Relaxed structures from a DFT study of a free-standing 0.84 nm thick (001) film of NiSi (Pnma); 12 atomic layers, both faces Si-terminated and cut 0.59 Å above the next Ni layer, with 5.9 F atoms/nm² adsorbed in an ordered layer on the top face

They can include metastable forms, forms that only their symmetry keeps from distorting, and reference structures, such as a clean host or a free molecule. Many lattices were held, and may come from another functional.

A film (1 F, 6 Ni and 6 Si atoms), relaxed in PBEsol:
13
Lattice="3.3378 0 0 0 5.1166 0 0 0 22.4" pbc="T T F"
Si 2.498 3.565 7.729
Ni 0.829 5.049 8.126
Ni 0.829 2.53 8.783
Si 2.498 0.962 9.28
Si 0.829 4.224 10.284
Ni 2.498 2.64 10.837
Ni 2.498 0.085 11.501
Si 0.829 1.654 12.035
Si 2.498 3.557 13.107
Ni 0.829 5.103 13.562
Ni 0.829 2.445 14.162
Si 2.498 0.887 14.788
F 2.498 0.607 16.378

A film (1 F, 6 Ni and 6 Si atoms), relaxed in r2SCAN:
13
Lattice="3.3378 0 0 0 5.1166 0 0 0 22.4" pbc="T T F"
Si 2.498 3.572 7.686
Ni 0.829 5.049 8.117
Ni 0.829 2.542 8.751
Si 2.498 0.966 9.269
Si 0.829 4.221 10.266
Ni 2.498 2.63 10.845
Ni 2.498 0.075 11.491
Si 0.829 1.654 12.052
Si 2.498 3.562 13.122
Ni 0.829 5.113 13.582
Ni 0.829 2.447 14.176
Si 2.498 0.891 14.82
F 2.498 0.587 16.396
